Relaxed structures from a DFT study of a Si dangling bond (backed by two Si and one O) near the interface of HfO2 on Si(001)

They can include metastable forms and reference structures, such as a clean host or a free molecule. Learned potentials proposed many of the starting structures, and made any amorphous part.

A reaction's end (H5Hf39O90Si104, charge +1), relaxed in r2SCAN:
238
Lattice="10.8885 0 0 0 10.8885 0 -0.3885 -0.5417 31.6355" pbc="T T T"
O 1.325 9.344 0.147
O 1.203 4.148 0.255
Si 7.633 8.364 0.37
Si 0.159 10.476 0.404
Si 5.35 10.691 0.417
Si 2.41 3.066 0.538
Si 7.442 3.17 0.719
Si 5.825 4.965 0.717
Si 10.877 5.182 0.652
Si 2.386 8.212 0.679
Si 1.238 1.308 1.673
Si 9.32 9.466 1.68
Si 6.532 1.324 1.821
Si 9.306 4.013 1.91
Si 3.975 4.099 1.924
Si 6.695 6.783 1.889
Si 3.923 9.488 1.873
Si 1.142 6.74 1.967
Si 8.01 -0.029 3.096
Si 10.727 2.595 3.137
Si 2.552 0.008 3.169
Si 5.283 8.115 3.22
Si 10.625 8.145 3.192
Si 5.219 2.646 3.27
Si 2.589 5.436 3.269
Si 8.055 5.459 3.283
Si 9.354 1.293 4.529
Si 1.192 4.008 4.523
Si 1.156 9.515 4.511
Si 6.666 9.508 4.518
Si 3.877 1.307 4.62
Si 6.631 4.052 4.562
Si 3.915 6.797 4.618
Si 9.384 6.794 4.645
Si 5.294 -0.05 5.911
Si 10.699 -0.045 5.914
Si 2.527 2.687 5.945
Si 8.007 2.679 5.896
Si 5.273 5.406 5.943
Si 10.76 5.392 5.921
Si 2.52 8.162 5.912
Si 7.989 8.16 5.936
Si 1.164 1.323 7.28
Si 6.644 1.322 7.28
Si 3.904 4.047 7.305
Si 9.37 4.042 7.258
Si 1.206 6.767 7.298
Si 6.636 6.787 7.281
Si 3.912 9.494 7.265
Si 9.354 9.496 7.307
Si 2.553 -0.029 8.611
Si 5.279 2.68 8.649
Si 10.714 2.695 8.639
Si 8.017 5.42 8.603
Si 5.257 8.128 8.634
Si 7.993 -0.033 8.667
Si 2.561 5.414 8.678
Si 10.715 8.123 8.653
Si 3.889 1.317 9.998
Si 9.365 1.345 10.007
Si 1.181 4.04 10.026
Si 6.662 4.076 9.967
Si 9.357 6.748 10.012
Si 3.938 6.771 10.032
Si 1.216 9.496 9.981
Si 6.603 9.485 10.011
Si -0.126 -0.012 11.33
Si 8.019 2.745 11.339
Si 7.948 8.082 11.348
Si 5.228 -0.041 11.371
Si 2.546 2.673 11.383
Si 5.31 5.392 11.371
Si 10.724 5.407 11.397
Si 2.566 8.147 11.36
Si 6.582 1.422 12.62
Si 9.358 9.486 12.574
Si 3.939 4.028 12.717
Si 1.244 6.767 12.72
Si 1.2 1.322 12.784
Si 9.367 4.056 12.785
Si 6.63 6.725 12.798
Si 3.886 9.483 12.783
Si 7.989 0.034 13.795
Si 10.694 8.148 13.953
Si 5.269 2.69 14.128
Si 2.65 5.409 14.09
Si 5.226 8.081 14.132
Si 2.548 -0.03 14.187
Si -0.119 2.726 14.158
Si 8.002 5.368 14.199
Si 6.687 9.588 15.148
Si 9.251 1.308 15.28
Si 9.476 6.764 15.408
Si 1.124 9.425 15.424
Si 1.316 4.087 15.517
Si 3.964 1.3 15.57
Si 6.591 4.027 15.598
Si 3.928 6.725 15.629
Si 8.124 8.341 16.427
Si 10.333 -0.283 16.558
Si 5.56 -0.019 16.746
Si 7.679 2.278 16.737
Si 0.364 5.883 16.701
Si 1.999 7.633 16.652
Si 2.915 2.961 16.897
Si 5.134 5.205 17.096
O 9.186 9.486 17.206
O 6.652 1.101 17.327
O 7.001 7.646 17.341
O 4.028 4.021 17.584
H 8.416 2.826 17.911
O 10.583 0.437 18.027
O 5.018 9.888 17.973
H 2.169 8.055 18.061
O 0.032 5.447 18.236
O 2.358 2.329 18.311
O 5.721 5.772 18.529
Hf 5.96 8.031 19.006
Hf 9.222 10.22 19.298
O 7.709 8.99 19.411
Hf 0.999 1.389 19.459
O 3.898 7.9 19.58
O 1.663 10.3 19.554
H 8.144 3.03 19.664
Hf 3.669 10.002 19.709
O 8.099 0.922 19.884
O 4.337 1.058 19.944
O 10.573 2.824 19.857
Hf 10.174 4.848 19.926
O 8.593 6.082 19.931
O 5.948 3.038 20.02
Hf 3.912 3.156 20.192
O 10.101 8.738 20.309
O 8.396 3.639 20.388
Hf 6.73 5.021 20.417
O 2.445 4.545 20.48
O 5.484 9.729 20.629
O 6.51 7.143 20.716
O 10.483 0.348 20.803
Hf 6.25 0.865 20.796
O 4.771 5.085 21.042
O 2.073 1.95 21.078
Hf 3.316 6.64 21.141
Hf 8.378 7.849 21.181
Hf 9.264 1.876 21.494
O 0.316 5.28 21.539
Hf 0.862 9.574 21.499
O 1.506 7.641 21.581
O 2.958 10.059 21.64
O 7.617 9.943 21.887
O 7.341 1.934 22.199
O 4.029 2.898 22.231
Hf 1.662 3.825 22.294
O 4.42 7.67 22.328
O 6.916 4.935 22.443
O 9.134 6.367 22.448
O 5.241 0.487 22.648
O -0.254 2.852 22.591
Hf 3.19 0.869 22.75
Hf 5.683 9.126 22.773
O 3.023 5.442 22.931
O 10.188 8.748 22.861
Hf 0.155 6.771 23.02
Hf 5.013 4.545 23.217
O 7.411 7.98 23.22
O 1.096 -0.226 23.262
O 9.287 0.744 23.376
O 2.039 2.276 23.684
Hf 8.61 9.747 23.732
Hf 7.841 6.003 24.028
Hf 0.239 1.49 24.136
Hf 6.767 1.506 24.117
O 0.861 5.046 24.061
O 1.645 7.74 24.342
O 5.996 3.273 24.371
O 6.676 10.364 24.433
O 3.312 -0.234 24.499
O 5.744 6.01 24.491
O 4.966 8.608 24.756
O 9.948 6.666 24.854
Hf 2.621 6.002 24.962
O 3.68 4.255 25.091
O 8.555 4.43 25.219
Hf 1.669 9.577 25.287
O 5.133 1.362 25.604
O 0.283 2.878 25.57
O 8.009 1.53 25.747
O 8.873 9.634 25.71
O 0.743 0.409 25.812
Hf 10.528 4.818 25.79
O 7.662 7.073 25.818
Hf 4.782 10.292 25.916
Hf 5.686 7.271 26.099
Hf 4.383 3.014 26.435
O 3.675 6.847 26.483
O 1.422 5.683 26.557
Hf 9.422 7.783 26.586
O 0.356 8.718 26.728
O 3.058 9.503 26.796
Hf 7.814 3.294 26.867
O 5.958 4.196 26.893
O 6.23 9.203 27.049
Hf 8.022 -0.134 27.327
Hf 0.494 1.839 27.394
O 2.52 2.711 27.365
O 9.79 3.399 27.368
O 9.895 6.006 27.52
O 4.502 0.33 27.949
O 9.828 0.512 27.872
O 7.104 1.695 28.011
Hf 2.371 6.695 28.139
O 6.14 6.739 28.101
O 8.909 8.915 28.22
O 1.443 0.236 28.563
O 3.699 5.292 28.668
Hf -0.061 9.735 28.711
O 4.757 2.958 28.765
O 7.839 4.325 28.751
Hf 3.131 9.947 28.84
Hf 5.875 4.899 28.89
Hf 10.11 4.645 29.038
O 1.64 8.483 29.006
O 0.544 2.995 29.109
O 6.936 -0.447 29.193
Hf 2.521 3.64 29.179
O 1.222 5.391 29.186
O 4.35 8.402 29.203
Hf 6.344 8.477 29.189
Hf 5.65 1.171 29.291
O 7.476 7.339 30.474
O 10.209 10.257 30.522
O 4.412 -0.068 30.623
O 2.796 2.424 30.741
O 5.355 4.868 30.796
H 7.25 2.292 30.868
O 9.782 5.134 30.921
H 2.65 6.994 31.157
O 6.072 8.996 31.549

A reaction's end (H5Hf39O90Si104, charge +1), relaxed in r2SCAN:
238
Lattice="10.8885 0 0 0 10.8885 0 -0.3885 -0.5417 31.6355" pbc="T T T"
O 1.321 9.339 0.147
O 1.2 4.135 0.247
Si 7.626 8.357 0.364
Si 0.158 10.476 0.402
Si 5.339 10.681 0.42
Si 2.414 3.061 0.522
Si -0.009 5.174 0.646
Si 7.441 3.162 0.716
Si 5.825 4.957 0.716
Si 2.382 8.207 0.676
Si 1.243 1.304 1.669
Si 9.317 9.461 1.672
Si 6.529 1.316 1.816
Si 9.306 4.006 1.905
Si 3.973 4.09 1.918
Si 6.694 6.776 1.885
Si 3.918 9.478 1.877
Si 1.142 6.731 1.964
Si 8.008 -0.038 3.092
Si 10.729 2.589 3.133
Si 2.55 0.002 3.17
Si 5.283 8.106 3.22
Si 10.622 8.137 3.186
Si 5.217 2.638 3.266
Si 2.589 5.427 3.265
Si 8.055 5.452 3.28
Si 9.354 1.285 4.524
Si 1.192 4 4.522
Si 1.153 9.507 4.508
Si 6.666 9.5 4.516
Si 3.878 1.299 4.618
Si 6.63 4.043 4.558
Si 3.914 6.787 4.617
Si 9.384 6.787 4.642
Si 5.294 -0.058 5.91
Si 10.698 -0.053 5.912
Si 2.528 2.679 5.943
Si 8.008 2.671 5.893
Si 5.274 5.396 5.941
Si 10.76 5.385 5.919
Si 2.519 8.154 5.909
Si 7.989 8.152 5.933
Si 1.164 1.315 7.277
Si 6.645 1.314 7.279
Si 3.905 4.038 7.304
Si 9.37 4.034 7.256
Si 1.206 6.758 7.298
Si 6.637 6.778 7.279
Si 3.912 9.485 7.264
Si 9.354 9.487 7.306
Si 2.553 -0.038 8.609
Si 5.281 2.671 8.649
Si 10.716 2.687 8.637
Si 8.017 5.412 8.603
Si 5.258 8.119 8.633
Si 7.994 -0.041 8.666
Si 2.562 5.405 8.677
Si 10.715 8.115 8.654
Si 3.889 1.307 9.998
Si 9.369 1.336 10.005
Si 1.183 4.03 10.026
Si 6.663 4.067 9.968
Si 9.358 6.739 10.013
Si 3.94 6.762 10.031
Si 1.218 9.487 9.981
Si 6.604 9.475 10.011
Si -0.124 -0.021 11.331
Si 8.025 2.736 11.336
Si 5.229 -0.052 11.37
Si 2.548 2.663 11.386
Si 5.31 5.383 11.372
Si 10.728 5.398 11.398
Si 2.569 8.137 11.359
Si 7.95 8.073 11.351
Si 6.586 1.413 12.612
Si 9.361 9.478 12.577
Si 3.937 4.021 12.721
Si 1.248 6.759 12.721
Si 1.203 1.31 12.788
Si 9.373 4.046 12.787
Si 6.629 6.715 12.8
Si 3.888 9.47 12.786
Si 7.988 0.026 13.794
Si 10.699 8.138 13.956
Si 5.277 2.681 14.12
Si 2.649 5.402 14.098
Si 5.224 8.067 14.14
Si 2.55 -0.044 14.19
Si -0.113 2.718 14.163
Si 8.008 5.36 14.198
Si 6.693 9.574 15.146
Si 9.252 1.3 15.278
Si 9.486 6.749 15.409
Si 1.13 9.406 15.435
Si 1.319 4.082 15.529
Si 3.98 1.287 15.558
Si 6.596 4.017 15.593
Si 3.929 6.709 15.645
Si 8.13 8.325 16.424
Si 10.328 10.589 16.549
Si 5.572 -0.032 16.744
Si 7.679 2.271 16.74
Si 0.344 5.856 16.737
Si 1.991 7.606 16.67
Si 2.935 2.95 16.878
Si 5.154 5.188 17.11
O 9.183 9.477 17.207
O 6.659 1.09 17.33
O 7.005 7.623 17.328
O 4.048 3.997 17.599
H 8.361 2.848 17.94
O 10.564 0.444 18.014
O 5.03 9.878 17.971
H 2.17 8.037 18.074
O 2.369 2.296 18.272
O -0.028 5.432 18.259
O 5.751 5.74 18.541
H 9.823 2.652 18.777
Hf 5.989 7.967 19.014
Hf 9.207 10.238 19.297
Hf 1.077 1.298 19.432
O 7.701 8.99 19.407
O 10.499 2.828 19.458
O 1.691 10.272 19.483
O 3.928 7.885 19.571
Hf 3.711 9.98 19.695
O 8.569 6.176 19.831
O 8.082 0.924 19.9
O 4.312 1.073 19.929
Hf 10.09 4.96 20.014
O 5.98 3.016 20.055
Hf 3.935 3.194 20.173
O 10.103 8.772 20.307
O 2.489 4.587 20.471
Hf 6.834 4.95 20.461
O 5.489 9.745 20.643
O 8.559 3.762 20.654
O 10.5 0.414 20.755
Hf 6.22 0.91 20.783
O 6.524 7.124 20.75
O 2.031 2.022 21.024
O 4.824 5.075 21.051
Hf 3.339 6.634 21.136
Hf 8.363 7.895 21.194
Hf 9.162 1.963 21.45
Hf 0.841 9.583 21.492
O 0.379 5.3 21.554
O 1.52 7.665 21.571
O 2.921 10.096 21.604
O 7.647 9.913 21.88
O 7.287 1.943 22.217
O 3.998 2.912 22.217
Hf 1.706 3.839 22.298
O 4.416 7.7 22.326
O 9.149 6.365 22.387
O -0.198 2.828 22.464
O 6.916 4.923 22.5
O 5.221 0.486 22.645
Hf 3.18 0.865 22.75
Hf 5.699 9.132 22.775
O 3.045 5.472 22.932
O 10.197 8.762 22.86
Hf 0.171 6.784 23.013
O 1.08 -0.206 23.244
Hf 5.009 4.555 23.223
O 7.431 7.983 23.243
O 9.241 0.795 23.38
O 2.042 2.282 23.677
Hf 8.625 9.778 23.735
Hf 7.854 6.017 24.021
Hf 0.217 1.518 24.085
Hf 6.757 1.5 24.142
O 0.875 5.061 24.064
O 1.64 7.76 24.335
O 5.912 3.245 24.414
O 6.689 10.366 24.408
O 3.306 -0.233 24.49
O 5.753 6.01 24.5
O 9.938 6.675 24.832
O 4.977 8.61 24.759
Hf 2.625 6.032 24.969
O 3.662 4.282 25.087
O 8.556 4.433 25.218
Hf 1.648 9.597 25.281
O 0.257 2.893 25.529
O 5.145 1.326 25.634
O 8.859 9.641 25.713
O 0.72 0.433 25.774
O 7.997 1.536 25.765
Hf 10.534 4.836 25.782
O 7.671 7.065 25.831
Hf 4.759 10.274 25.932
Hf 5.699 7.27 26.102
Hf 4.412 3.029 26.391
O 3.684 6.866 26.489
O 1.426 5.712 26.561
Hf 9.42 7.793 26.587
O 0.346 8.743 26.716
O 3.032 9.516 26.795
Hf 7.832 3.303 26.883
O 5.976 4.205 26.891
O 6.224 9.201 27.054
Hf 8.02 -0.127 27.338
O 2.533 2.714 27.327
Hf 0.501 1.851 27.361
O 9.812 3.416 27.362
O 9.904 6.018 27.517
O 9.828 0.528 27.863
O 4.502 0.31 27.966
O 7.111 1.703 28.033
O 6.142 6.739 28.106
Hf 2.399 6.712 28.152
O 8.914 8.926 28.219
O 1.442 0.248 28.542
O 4.759 2.953 28.747
O 3.718 5.292 28.66
Hf -0.066 9.751 28.705
O 7.851 4.327 28.753
Hf 5.885 4.897 28.89
Hf 3.116 9.957 28.853
Hf 10.144 4.656 29.034
O 1.623 8.494 29.006
O 0.567 2.998 29.087
Hf 2.544 3.632 29.149
O 6.928 -0.452 29.198
O 1.246 5.395 29.185
O 4.313 8.376 29.179
Hf 6.314 8.476 29.193
Hf 5.647 1.172 29.294
O 7.463 7.338 30.465
O 10.216 10.268 30.521
O 4.395 -0.086 30.622
O 2.803 2.423 30.725
O 5.357 4.856 30.793
H 7.249 2.287 30.864
O 9.792 5.135 30.915
H 2.647 6.994 31.151
O 6.054 8.982 31.543

A reaction's end (H5Hf39O90Si104, charge +1), relaxed in r2SCAN:
238
Lattice="10.8885 0 0 0 10.8885 0 -0.3885 -0.5417 31.6355" pbc="T T T"
O 1.318 9.338 0.149
O 1.198 4.134 0.249
Si 7.624 8.356 0.366
Si 0.156 10.475 0.404
Si 5.336 10.68 0.422
Si 2.412 3.06 0.524
Si 10.878 5.174 0.648
Si 7.439 3.161 0.719
Si 5.823 4.956 0.718
Si 2.379 8.206 0.679
Si 1.241 1.303 1.671
Si 9.314 9.46 1.674
Si 6.527 1.314 1.819
Si 9.304 4.006 1.907
Si 3.971 4.09 1.92
Si 6.692 6.775 1.888
Si 3.916 9.478 1.88
Si 1.14 6.73 1.967
Si 8.006 -0.038 3.095
Si 10.727 2.588 3.135
Si 2.548 0.002 3.172
Si 5.281 8.105 3.222
Si 10.62 8.137 3.188
Si 5.215 2.637 3.269
Si 2.587 5.426 3.268
Si 8.053 5.451 3.282
Si 9.352 1.285 4.526
Si 1.19 4 4.524
Si 1.151 9.506 4.51
Si 6.664 9.499 4.519
Si 3.876 1.299 4.621
Si 6.628 4.043 4.56
Si 3.913 6.786 4.619
Si 9.382 6.786 4.645
Si 5.292 -0.059 5.913
Si 10.696 -0.053 5.914
Si 2.526 2.679 5.946
Si 8.006 2.67 5.895
Si 5.272 5.396 5.944
Si 10.758 5.384 5.921
Si 2.517 8.153 5.912
Si 7.987 8.151 5.936
Si 1.162 1.314 7.28
Si 6.643 1.314 7.281
Si 3.903 4.037 7.307
Si 9.368 4.034 7.258
Si 1.204 6.758 7.3
Si 6.635 6.777 7.282
Si 3.91 9.484 7.266
Si 9.352 9.487 7.308
Si 2.551 -0.038 8.611
Si 10.714 2.686 8.64
Si 8.015 5.411 8.606
Si 5.256 8.118 8.635
Si 7.992 -0.042 8.669
Si 5.279 2.67 8.651
Si 2.56 5.405 8.68
Si 10.713 8.114 8.656
Si 3.888 1.306 10
Si 9.367 1.335 10.008
Si 1.181 4.03 10.028
Si 6.661 4.067 9.97
Si 9.356 6.739 10.016
Si 3.938 6.762 10.033
Si 1.216 9.486 9.983
Si 6.602 9.475 10.013
Si -0.125 -0.022 11.334
Si 8.024 2.736 11.338
Si 5.227 -0.053 11.373
Si 2.546 2.662 11.388
Si 5.308 5.382 11.375
Si 10.726 5.398 11.4
Si 2.567 8.137 11.361
Si 7.948 8.073 11.353
Si 6.585 1.413 12.614
Si 9.36 9.476 12.58
Si 3.936 4.02 12.723
Si 1.247 6.758 12.723
Si 1.201 1.31 12.791
Si 9.371 4.046 12.789
Si 6.628 6.715 12.803
Si 3.886 9.469 12.788
Si 7.987 0.026 13.795
Si 10.697 8.137 13.958
Si 5.276 2.68 14.122
Si 2.648 5.402 14.099
Si 5.222 8.067 14.143
Si 2.549 -0.045 14.193
Si -0.114 2.718 14.165
Si 8.006 5.36 14.201
Si 6.692 9.574 15.149
Si 9.25 1.301 15.28
Si 9.484 6.749 15.412
Si 1.128 9.406 15.438
Si 1.317 4.082 15.53
Si 3.978 1.287 15.561
Si 6.593 4.017 15.595
Si 3.926 6.709 15.648
Si 8.128 8.326 16.426
Si 10.326 10.59 16.551
Si 5.57 -0.032 16.746
Si 7.677 2.271 16.742
Si 0.342 5.856 16.739
Si 1.989 7.605 16.672
Si 2.933 2.95 16.881
Si 5.152 5.188 17.112
O 9.182 9.478 17.209
O 6.658 1.089 17.334
O 7.004 7.624 17.331
O 4.045 3.997 17.602
H 8.361 2.85 17.94
O 10.563 0.444 18.016
O 5.03 9.878 17.974
H 2.169 8.036 18.077
O 2.366 2.296 18.273
O -0.03 5.429 18.26
O 5.75 5.74 18.543
H 9.819 2.652 18.783
Hf 5.988 7.968 19.016
Hf 9.206 10.239 19.299
Hf 1.075 1.298 19.434
O 7.7 8.992 19.41
O 10.496 2.827 19.464
O 1.689 10.272 19.486
O 3.926 7.885 19.573
Hf 3.71 9.98 19.697
O 8.567 6.177 19.833
O 8.081 0.924 19.901
O 4.31 1.074 19.931
Hf 10.088 4.961 20.017
O 5.978 3.017 20.056
Hf 3.934 3.195 20.175
O 10.101 8.772 20.31
O 2.487 4.588 20.472
Hf 6.832 4.952 20.462
O 5.488 9.746 20.645
O 8.557 3.763 20.655
O 10.498 0.414 20.758
Hf 6.219 0.911 20.784
O 6.522 7.125 20.752
O 2.03 2.022 21.027
O 4.822 5.075 21.052
Hf 3.337 6.634 21.138
Hf 8.361 7.896 21.197
Hf 9.16 1.964 21.451
Hf 0.84 9.583 21.494
O 0.378 5.3 21.556
O 1.519 7.666 21.573
O 2.92 10.096 21.607
O 7.645 9.914 21.883
O 7.285 1.944 22.218
O 3.997 2.912 22.219
Hf 1.705 3.839 22.299
O 4.415 7.7 22.328
O 9.148 6.365 22.389
O -0.2 2.829 22.466
O 6.914 4.923 22.502
O 5.22 0.487 22.647
Hf 3.179 0.865 22.752
Hf 5.697 9.132 22.777
O 3.043 5.472 22.934
O 10.195 8.763 22.863
Hf 0.17 6.785 23.015
O 1.079 -0.206 23.246
Hf 5.008 4.556 23.224
O 7.43 7.983 23.246
O 9.239 0.796 23.382
O 2.041 2.282 23.679
Hf 8.623 9.778 23.738
Hf 7.853 6.017 24.023
Hf 0.216 1.518 24.086
Hf 6.755 1.501 24.144
O 0.873 5.061 24.066
O 1.638 7.76 24.337
O 5.911 3.245 24.414
O 6.686 10.367 24.411
O 3.305 -0.233 24.492
O 5.752 6.01 24.502
O 9.937 6.675 24.834
O 4.975 8.609 24.761
Hf 2.623 6.032 24.971
O 3.66 4.282 25.09
O 8.554 4.433 25.22
Hf 1.647 9.597 25.283
O 0.255 2.893 25.531
O 5.143 1.327 25.636
O 8.857 9.641 25.716
O 0.718 0.433 25.776
O 7.995 1.536 25.768
Hf 10.532 4.836 25.784
O 7.67 7.065 25.833
Hf 4.758 10.274 25.933
Hf 5.697 7.27 26.104
Hf 4.41 3.029 26.393
O 3.683 6.865 26.491
O 1.425 5.712 26.563
Hf 9.419 7.793 26.589
O 0.344 8.743 26.717
O 3.031 9.516 26.797
Hf 7.83 3.303 26.886
O 5.975 4.204 26.893
O 6.222 9.2 27.056
Hf 8.018 -0.127 27.341
O 2.531 2.713 27.329
Hf 0.5 1.851 27.363
O 9.811 3.416 27.364
O 9.903 6.018 27.519
O 9.827 0.529 27.865
O 4.501 0.309 27.968
O 7.11 1.702 28.036
O 6.141 6.739 28.108
Hf 2.398 6.712 28.155
O 8.913 8.926 28.221
O 1.441 0.248 28.544
O 4.757 2.953 28.749
O 3.717 5.292 28.662
Hf -0.068 9.751 28.707
O 7.85 4.327 28.755
Hf 5.884 4.897 28.893
Hf 3.114 9.956 28.854
Hf 10.143 4.656 29.036
O 1.621 8.494 29.008
O 0.565 2.998 29.089
O 6.926 -0.453 29.2
Hf 2.543 3.631 29.152
O 1.245 5.395 29.186
O 4.31 8.374 29.18
Hf 6.312 8.475 29.195
Hf 5.646 1.171 29.296
O 7.46 7.337 30.467
O 10.215 10.268 30.523
O 4.393 -0.087 30.624
O 2.801 2.422 30.728
O 5.356 4.855 30.796
H 7.245 2.285 30.867
O 9.791 5.135 30.917
H 2.645 6.993 31.154
O 6.051 8.981 31.545

A reaction's end (H5Hf39O90Si104, charge +1), relaxed in r2SCAN:
238
Lattice="10.8885 0 0 0 10.8885 0 -0.3885 -0.5417 31.6355" pbc="T T T"
O 1.329 9.36 0.147
O 1.204 4.164 0.248
Si 7.641 8.377 0.381
Si 0.158 10.486 0.407
Si 5.356 10.701 0.417
Si 2.403 3.074 0.542
Si 10.871 5.191 0.642
Si 7.442 3.182 0.722
Si 5.824 4.975 0.721
Si 2.387 8.224 0.678
Si 1.233 1.32 1.677
Si 9.323 9.481 1.69
Si 6.532 1.337 1.824
Si 9.306 4.026 1.911
Si 3.971 4.11 1.922
Si 6.694 6.797 1.89
Si 3.926 9.501 1.871
Si 1.136 6.753 1.959
Si 8.011 -0.013 3.1
Si 10.726 2.611 3.141
Si 2.555 0.023 3.168
Si 5.284 8.131 3.221
Si 10.628 8.158 3.195
Si 5.22 2.661 3.271
Si 2.586 5.451 3.264
Si 8.056 5.475 3.284
Si 9.354 1.311 4.532
Si 1.192 4.026 4.524
Si 1.159 9.531 4.51
Si 6.667 9.525 4.52
Si 3.877 1.324 4.62
Si 6.631 4.069 4.561
Si 3.912 6.814 4.614
Si 9.384 6.811 4.647
Si 5.295 -0.031 5.913
Si 10.702 -0.026 5.913
Si 2.529 2.706 5.945
Si 8.008 2.699 5.896
Si 5.274 5.426 5.94
Si 10.762 5.411 5.922
Si 2.522 8.181 5.911
Si 7.991 8.179 5.936
Si 1.165 1.343 7.28
Si 6.645 1.345 7.28
Si 3.906 4.069 7.303
Si 9.371 4.063 7.258
Si 1.208 6.788 7.298
Si 6.636 6.808 7.28
Si 3.912 9.514 7.266
Si 9.356 9.517 7.306
Si 2.554 -0.008 8.611
Si 5.282 2.705 8.648
Si 10.717 2.717 8.638
Si 8.017 5.442 8.603
Si 5.259 8.15 8.635
Si 7.997 -0.008 8.665
Si 2.564 5.438 8.677
Si 10.718 8.147 8.652
Si 3.891 1.343 9.994
Si 9.368 1.37 10.007
Si 1.185 4.064 10.023
Si 6.662 4.102 9.97
Si 3.941 6.795 10.033
Si 9.359 6.773 10.008
Si 1.218 9.518 9.983
Si 6.605 9.512 10.007
Si -0.123 0.014 11.332
Si 8.024 2.772 11.339
Si 7.95 8.109 11.341
Si 5.234 -0.009 11.365
Si 2.552 2.7 11.381
Si 5.311 5.419 11.376
Si 10.728 5.433 11.391
Si 2.571 8.17 11.364
Si 6.583 1.454 12.62
Si 9.358 9.511 12.569
Si 3.941 4.052 12.723
Si 1.248 6.786 12.72
Si 1.206 1.351 12.782
Si 9.37 4.089 12.781
Si 6.632 6.761 12.796
Si 3.893 9.518 12.776
Si 7.986 0.058 13.79
Si 10.697 8.173 13.943
Si 5.279 2.723 14.137
Si -0.112 2.762 14.15
Si 2.649 5.427 14.099
Si 5.231 8.124 14.13
Si 2.56 0.004 14.184
Si 8.007 5.406 14.193
Si 6.691 9.625 15.164
Si 9.26 1.337 15.256
Si 9.484 6.794 15.405
Si 1.138 9.446 15.405
Si 1.314 4.102 15.534
Si 3.973 1.329 15.579
Si 6.601 4.075 15.6
Si 3.93 6.767 15.614
Si 8.144 8.38 16.426
Si 10.362 -0.244 16.525
Si 1.995 7.655 16.646
Si 7.713 2.326 16.717
Si 0.354 5.899 16.712
Si 5.571 0.02 16.773
Si 2.933 2.992 16.913
Si 5.139 5.276 17.093
O 9.211 9.532 17.19
O 6.646 1.178 17.334
O 7.049 7.719 17.385
O 4.015 4.104 17.536
H 8.413 2.86 17.919
O 10.626 0.486 17.989
H 2.172 8.1 18.047
O 5.045 9.924 18.017
O 0.008 5.46 18.236
O 2.461 2.332 18.355
O 5.704 5.884 18.519
H 6.432 2.665 19.034
Hf 5.957 8.027 19.033
Hf 9.251 10.272 19.253
Hf 1 1.429 19.453
O 7.668 9.118 19.456
O 1.678 10.327 19.54
O 5.968 3.289 19.605
O 3.863 7.884 19.587
Hf 3.664 9.999 19.719
O 10.592 2.882 19.801
O 8.608 6.236 19.84
O 8.087 0.938 19.858
O 4.542 1.019 20.008
Hf 10.12 4.897 19.952
Hf 3.937 3.128 20.238
O 10.115 8.782 20.251
Hf 6.857 5.096 20.433
O 2.478 4.501 20.486
O 8.468 3.819 20.596
O 5.4 9.543 20.715
O 10.476 0.417 20.762
O 6.542 7.17 20.762
Hf 6.37 0.479 20.894
O 4.827 4.997 21.019
O 2.144 1.947 21.055
Hf 3.292 6.567 21.112
Hf 8.43 7.898 21.182
Hf 9.167 2.051 21.355
O 0.353 5.298 21.529
Hf 0.842 9.593 21.47
O 1.51 7.655 21.573
O 2.932 10.075 21.642
O 7.56 9.921 21.917
O 7.239 1.899 22.114
O 4.153 2.814 22.238
Hf 1.62 3.799 22.288
O 9.129 6.354 22.405
O 4.387 7.538 22.363
O 6.899 4.985 22.471
O -0.261 2.827 22.558
O 5.252 0.338 22.721
Hf 3.225 0.845 22.771
O 10.115 8.734 22.782
O 3.021 5.367 22.916
Hf 5.639 8.971 22.851
Hf 0.152 6.772 23.009
Hf 5.04 4.515 23.227
O 1.033 -0.27 23.263
O 7.423 7.973 23.265
O 9.169 0.777 23.39
O 2.024 2.246 23.649
Hf 8.595 9.758 23.775
O 0.85 5.032 24.045
Hf 7.845 6.006 24.033
Hf 0.188 1.461 24.083
Hf 6.783 1.477 24.084
O 1.631 7.717 24.34
O 6.092 3.27 24.363
O 3.279 -0.255 24.517
O 5.738 5.998 24.519
O 6.694 10.338 24.524
O 9.932 6.661 24.835
O 4.929 8.579 24.779
Hf 2.622 5.968 24.945
O 3.694 4.218 25.093
O 8.553 4.426 25.206
Hf 1.652 9.557 25.302
O 0.257 2.847 25.53
O 5.104 1.369 25.557
O 8.925 9.616 25.719
O 0.706 0.385 25.789
O 7.997 1.51 25.757
Hf 10.519 4.788 25.77
O 7.654 7.058 25.845
Hf 4.787 10.296 25.915
Hf 5.676 7.242 26.136
Hf 4.352 2.981 26.462
O 1.415 5.644 26.533
O 3.656 6.817 26.481
Hf 9.421 7.754 26.598
Hf 7.784 3.283 26.831
O 0.368 8.673 26.751
O 3.062 9.482 26.799
O 5.926 4.181 26.892
O 6.219 9.184 27.054
Hf 8.01 -0.137 27.314
O 9.767 3.37 27.341
Hf 0.468 1.816 27.367
O 2.486 2.695 27.364
O 9.892 5.972 27.505
O 4.495 0.336 27.928
O 9.813 0.49 27.875
O 7.086 1.693 28.003
Hf 2.33 6.667 28.122
O 6.122 6.722 28.124
O 8.898 8.892 28.221
O 1.431 0.216 28.544
O 7.823 4.311 28.732
O 3.665 5.278 28.674
Hf -0.07 9.72 28.719
O 4.731 2.945 28.768
Hf 3.128 9.929 28.828
Hf 5.853 4.877 28.89
Hf 10.068 4.609 29.025
O 1.646 8.466 29.014
O 0.507 2.967 29.098
O 6.936 -0.446 29.183
Hf 2.477 3.624 29.181
O 1.185 5.367 29.17
O 4.376 8.429 29.228
Hf 6.363 8.475 29.199
Hf 5.641 1.165 29.288
O 7.497 7.349 30.488
O 10.203 10.256 30.524
O 4.419 -0.052 30.625
O 2.776 2.415 30.74
O 5.356 4.868 30.797
H 7.244 2.305 30.869
O 9.766 5.12 30.909
H 2.65 7.004 31.156
O 6.084 9.011 31.553
